Relaxed crystal structures

Mg2SnMoSe6 (R-3m), relaxed in r2SCAN+rVV10:
{"group": "R-3m", "cell": {"a": 3.985, "c": 54.953}, "sites": [["Mg", "6c", 0, 0, 0.2557], ["Sn", "3a", 0, 0, 0], ["Mo", "3b", 0, 0, 0.5], ["Se", "6c", 0, 0, 0.0924], ["Se", "6c", 0, 0, 0.1902], ["Se", "6c", 0, 0, 0.3054]]}

Mg2SnMoSe6 (P-1), relaxed in r2SCAN+rVV10:
{"group": "P-1", "cell": {"a": 6.677, "b": 6.677, "c": 48.543, "alpha": 88.81, "beta": 88.42, "gamma": 120.04}, "sites": [["Se", "2i", 0.3343, 0.6658, 0], ["Mg", "2i", 0.3539, -0.0084, 0.0371], ["Mg", "2i", -0.0096, 0.3552, 0.0371], ["Mg", "2i", 0.6266, 0.6278, 0.0367], ["Se", "2i", 0.6677, -0.0173, 0.0637], ["Se", "2i", -0.0195, 0.6697, 0.0637], ["Se", "2i", 0.2973, 0.2994, 0.0647], ["Mg", "2i", -0.0335, -0.0302, 0.1033], ["Mg", "2i", 0.2996, 0.6307, 0.1028], ["Mg", "2i", 0.6274, 0.3029, 0.1028], ["Se", "2i", 0.2908, -0.0465, 0.1299], ["Se", "2i", -0.0507, 0.295, 0.1299], ["Se", "2i", 0.6233, 0.6275, 0.1306], ["Mg", "2i", 0.6092, -0.0493, 0.1656], ["Mg", "2i", -0.0548, 0.6146, 0.1656], ["Sn", "2i", 0.2732, 0.2794, 0.1874], ["Se", "2i", -0.0931, -0.0866, 0.1972], ["Se", "2i", 0.2664, 0.635, 0.1982], ["Se", "2i", 0.6283, 0.2728, 0.1982], ["Se", "2i", 0.243, -0.0814, 0.2631], ["Se", "2i", -0.0896, 0.2512, 0.2628], ["Se", "2i", 0.5761, 0.5844, 0.263], ["Sn", "2i", 0.5653, -0.0923, 0.2952], ["Sn", "2i", -0.1021, 0.5735, 0.2951], ["Sn", "2i", 0.2307, 0.2405, 0.2955], ["Se", "2i", -0.115, -0.1035, 0.3277], ["Se", "2i", 0.2182, 0.5627, 0.3276], ["Se", "2i", 0.5549, 0.23, 0.3276], ["Se", "2i", 0.3686, 0.2004, 0.399], ["Se", "2i", 0.8704, 0.2005, 0.3988], ["Se", "2i", 0.3722, 0.702, 0.399], ["Se", "2i", 0.8705, 0.6988, 0.399], ["Mo", "2i", 0.191, 0.3565, 0.4329], ["Mo", "2i", 0.6905, 0.3548, 0.4329], ["Mo", "2i", 0.1913, 0.8556, 0.4329], ["Mo", "2i", 0.6923, 0.8559, 0.4329], ["Se", "2i", 0.3447, 0.1778, 0.4669], ["Se", "2i", 0.8454, 0.1777, 0.4668], ["Se", "2i", 0.3463, 0.6784, 0.4669], ["Se", "2i", 0.8454, 0.6769, 0.4669]]}

Mg2SnMoSe6 (P1), no spin, relaxed in r2SCAN+rVV10:
{"group": "P1", "cell": {"a": 6.652, "b": 6.653, "c": 48.27, "alpha": 90.37, "beta": 89.25, "gamma": 119.86}, "sites": [["Se", "1a", 0, 0, 0], ["Se", "1a", 0.3406, 0.6735, -0.0034], ["Se", "1a", 0.6743, 0.3403, -0.0034], ["Sn", "1a", 0.349, 0.011, 0.0262], ["Sn", "1a", 0.0087, 0.3513, 0.0263], ["Mg", "1a", 0.6558, 0.6585, 0.0296], ["Se", "1a", 0.6319, -0.0106, 0.0633], ["Se", "1a", -0.0164, 0.6379, 0.0633], ["Se", "1a", 0.3226, 0.3283, 0.0626], ["Mg", "1a", 0.3093, 0.6526, 0.0967], ["Mg", "1a", 0.6436, 0.3183, 0.0967], ["Se", "1a", 0.2892, -0.0143, 0.1291], ["Se", "1a", -0.0264, 0.3012, 0.1291], ["Se", "1a", 0.6564, 0.6684, 0.1284], ["Mg", "1a", 0.6067, -0.0143, 0.1566], ["Mg", "1a", -0.0289, 0.6212, 0.1566], ["Mg", "1a", 0.3366, 0.3513, 0.1566], ["Se", "1a", 0.3035, 0.6555, 0.1942], ["Se", "1a", 0.6374, 0.3217, 0.1942], ["Mg", "1a", 0.3282, -0.0151, 0.2318], ["Mg", "1a", -0.0369, 0.3501, 0.2319], ["Mg", "1a", 0.6002, 0.6219, 0.2316], ["Se", "1a", 0.6437, -0.0151, 0.2597], ["Se", "1a", -0.0395, 0.6682, 0.2597], ["Se", "1a", 0.2783, 0.3026, 0.2589], ["Mg", "1a", 0.2902, 0.65, 0.2918], ["Mg", "1a", 0.6226, 0.3177, 0.2918], ["Se", "1a", 0.3046, -0.0033, 0.3254], ["Se", "1a", -0.0337, 0.3353, 0.3254], ["Se", "1a", 0.6195, 0.6501, 0.3255], ["Mg", "1a", 0.6248, 0.0016, 0.3579], ["Mg", "1a", -0.032, 0.6585, 0.3579], ["Sn", "1a", 0.2968, 0.3304, 0.3576], ["Se", "1a", -0.0297, 0.0071, 0.3896], ["Se", "1a", 0.291, 0.6613, 0.3904], ["Se", "1a", 0.6246, 0.3276, 0.3904], ["Mg", "1a", 0.3004, 0.0072, 0.4234], ["Mg", "1a", -0.0327, 0.3402, 0.4234], ["Se", "1a", 0.6267, 0.0184, 0.4567], ["Se", "1a", -0.0259, 0.6694, 0.4566], ["Se", "1a", 0.2865, 0.3287, 0.4577], ["Mg", "1a", -0.0457, 0.0003, 0.4911], ["Sn", "1a", 0.2622, 0.6491, 0.4933], ["Sn", "1a", 0.6023, 0.3084, 0.4937], ["Se", "1a", 0.2734, -0.0156, 0.5236], ["Se", "1a", -0.0621, 0.3237, 0.5235], ["Se", "1a", 0.6064, 0.6568, 0.5201], ["Se", "1a", 0.2046, 0.1624, 0.5934], ["Se", "1a", 0.7036, 0.1598, 0.5935], ["Se", "1a", 0.2055, 0.661, 0.5934], ["Se", "1a", 0.7067, 0.6615, 0.5936], ["Mo", "1a", 0.0344, 0.3281, 0.6276], ["Mo", "1a", 0.5349, 0.3279, 0.6276], ["Mo", "1a", 0.0362, 0.8286, 0.6276], ["Mo", "1a", 0.535, 0.8273, 0.6277], ["Se", "1a", 0.1986, 0.1617, 0.6618], ["Se", "1a", 0.698, 0.1608, 0.6618], ["Se", "1a", 0.1987, 0.6611, 0.6618], ["Se", "1a", 0.6994, 0.6612, 0.6618], ["Se", "1a", 0.0255, 0.3282, 0.7285], ["Se", "1a", 0.5246, 0.328, 0.7285], ["Se", "1a", 0.0256, 0.8275, 0.7285], ["Se", "1a", 0.5262, 0.8289, 0.7285], ["Mo", "1a", 0.1879, 0.1606, 0.7627], ["Mo", "1a", 0.6892, 0.1624, 0.7627], ["Mo", "1a", 0.1898, 0.6612, 0.7627], ["Mo", "1a", 0.689, 0.6614, 0.7627], ["Se", "1a", 0.019, 0.3282, 0.797], ["Se", "1a", 0.5172, 0.3281, 0.7968], ["Se", "1a", 0.019, 0.8265, 0.7968], ["Se", "1a", 0.5208, 0.8299, 0.7968], ["Se", "1a", 0.0156, 0.0057, 0.8684], ["Se", "1a", 0.3441, 0.6665, 0.8685], ["Se", "1a", 0.6832, 0.3344, 0.8685], ["Sn", "1a", 0.3444, 0.0022, 0.901], ["Sn", "1a", 0.0112, 0.3354, 0.9014], ["Sn", "1a", 0.6782, 0.6691, 0.9007], ["Se", "1a", 0.674, -0.0008, 0.9335], ["Se", "1a", 0.0066, 0.6709, 0.9336], ["Se", "1a", 0.3439, 0.3365, 0.9336]]}

Mg2SnMoSe6 (P1), relaxed in r2SCAN+rVV10:
{"group": "P1", "cell": {"a": 6.681, "b": 6.689, "c": 48.624, "alpha": 88.12, "beta": 91.74, "gamma": 119.78}, "sites": [["Se", "1a", 0, 0, 0], ["Se", "1a", 0.3245, 0.6574, 0.0004], ["Se", "1a", 0.6577, 0.3335, 0.0005], ["Sn", "1a", 0.6642, -0.0074, 0.0224], ["Mg", "1a", -0.0029, 0.6614, 0.0245], ["Mg", "1a", 0.328, 0.3232, 0.0258], ["Se", "1a", 0.6606, -0.0195, 0.0755], ["Se", "1a", -0.002, 0.642, 0.0762], ["Se", "1a", 0.3399, 0.3209, 0.0778], ["Sn", "1a", 0.012, -0.0255, 0.1051], ["Mg", "1a", 0.3276, 0.6376, 0.1074], ["Mg", "1a", 0.6756, 0.3155, 0.1075], ["Se", "1a", 0.3422, -0.0353, 0.1385], ["Se", "1a", 0, 0.2956, 0.1387], ["Se", "1a", 0.6947, 0.6606, 0.1384], ["Mg", "1a", 0.6955, -0.0238, 0.1719], ["Mg", "1a", 0.0251, 0.6449, 0.1713], ["Se", "1a", 0.0312, -0.03, 0.2057], ["Se", "1a", 0.3778, 0.6543, 0.2044], ["Se", "1a", 0.7146, 0.3193, 0.2043], ["Mg", "1a", 0.385, -0.028, 0.2368], ["Mg", "1a", 0.0419, 0.3155, 0.2368], ["Sn", "1a", 0.7138, 0.644, 0.2368], ["Se", "1a", 0.7126, -0.0309, 0.2692], ["Se", "1a", 0.0488, 0.6326, 0.2693], ["Se", "1a", 0.3982, 0.3186, 0.2682], ["Mg", "1a", 0.4008, 0.6422, 0.3018], ["Mg", "1a", 0.7328, 0.3116, 0.3019], ["Se", "1a", 0.4214, -0.0159, 0.3347], ["Se", "1a", 0.0839, 0.3204, 0.3348], ["Se", "1a", 0.7363, 0.6377, 0.3357], ["Mg", "1a", 0.7508, -0.0163, 0.3675], ["Mg", "1a", 0.0898, 0.64, 0.3671], ["Sn", "1a", 0.4201, 0.3076, 0.3667], ["Se", "1a", 0.1108, -0.008, 0.3996], ["Se", "1a", 0.4158, 0.632, 0.3989], ["Se", "1a", 0.7521, 0.3038, 0.3994], ["Mg", "1a", 0.4534, -0.0402, 0.431], ["Mg", "1a", 0.1063, 0.3221, 0.4333], ["Se", "1a", 0.7878, -0.0042, 0.4628], ["Se", "1a", 0.1008, 0.6673, 0.4628], ["Se", "1a", 0.4731, 0.3714, 0.4728], ["Mg", "1a", 0.122, 0.0037, 0.496], ["Sn", "1a", 0.3136, 0.5804, 0.5019], ["Mg", "1a", 0.7137, 0.2063, 0.5], ["Se", "1a", 0.3906, -0.0867, 0.5319], ["Se", "1a", 0.0447, 0.2473, 0.5325], ["Se", "1a", 0.2675, 0.0676, 0.5979], ["Se", "1a", 0.7676, 0.0662, 0.598], ["Se", "1a", 0.268, 0.5664, 0.598], ["Se", "1a", 0.7677, 0.567, 0.5977], ["Mo", "1a", 0.1054, 0.2281, 0.6318], ["Mo", "1a", 0.6056, 0.2279, 0.6316], ["Mo", "1a", 0.1059, 0.7281, 0.6316], ["Mo", "1a", 0.6055, 0.7276, 0.6318], ["Se", "1a", 0.2771, 0.0552, 0.6655], ["Se", "1a", 0.7764, 0.0551, 0.6656], ["Se", "1a", 0.2768, 0.5556, 0.6656], ["Se", "1a", 0.7773, 0.5551, 0.6655], ["Se", "1a", 0.1197, 0.2121, 0.7317], ["Se", "1a", 0.6191, 0.2106, 0.7317], ["Se", "1a", 0.1182, 0.7112, 0.7317], ["Se", "1a", 0.619, 0.7113, 0.7317], ["Mo", "1a", 0.2903, 0.0387, 0.7655], ["Mo", "1a", 0.7911, 0.0384, 0.7656], ["Mo", "1a", 0.2906, 0.5398, 0.7656], ["Mo", "1a", 0.7893, 0.5379, 0.7656], ["Se", "1a", 0.1299, 0.2016, 0.7993], ["Se", "1a", 0.6282, 0.198, 0.7993], ["Se", "1a", 0.1265, 0.6997, 0.7993], ["Se", "1a", 0.6282, 0.6997, 0.7995], ["Se", "1a", -0.0271, 0.0156, 0.8704], ["Se", "1a", 0.3107, 0.6846, 0.8704], ["Se", "1a", 0.642, 0.3542, 0.8704], ["Sn", "1a", 0.3131, 0.0127, 0.9025], ["Sn", "1a", -0.0203, 0.346, 0.9025], ["Sn", "1a", 0.6464, 0.6794, 0.9029], ["Se", "1a", 0.6508, 0.0087, 0.9348], ["Se", "1a", -0.0143, 0.6739, 0.9348], ["Se", "1a", 0.3161, 0.3391, 0.9348]]}

Mg2SnMoSe6 (P21/m), relaxed in r2SCAN+rVV10:
{"group": "P2_1/m", "cell": {"a": 6.423, "b": 3.653, "c": 38.569, "beta": 89.98}, "sites": [["Mg", "2e", -0.0036, 0.25, 0.1308], ["Mg", "2e", 0.4999, 0.25, 0.9562], ["Mg", "2e", 0.4953, 0.25, 0.1321], ["Mg", "2e", 1.0002, 0.25, 0.9563], ["Sn", "2e", 0.0175, 0.25, 0.7819], ["Sn", "2e", 1.0024, 0.25, 0.4573], ["Mo", "2e", 0.9793, 0.25, 0.3085], ["Mo", "2e", 0.995, 0.25, 0.6332], ["Se", "2e", 0.2313, 0.25, 0.1897], ["Se", "2e", 0.2558, 0.25, 0.8404], ["Se", "2e", 0.25, 0.25, 0.0144], ["Se", "2e", 0.2517, 0.25, 0.5137], ["Se", "2e", 0.2674, 0.25, 0.3519], ["Se", "2e", 0.2834, 0.25, 0.6767], ["Se", "2e", 0.7473, 0.25, 0.8981], ["Se", "2e", 0.7499, 0.25, 0.0731], ["Se", "2e", 0.7482, 0.25, 0.2501], ["Se", "2e", 0.7618, 0.25, 0.5752], ["Se", "2e", 0.7768, 0.25, 0.3986], ["Se", "2e", 0.7923, 0.25, 0.7232]]}
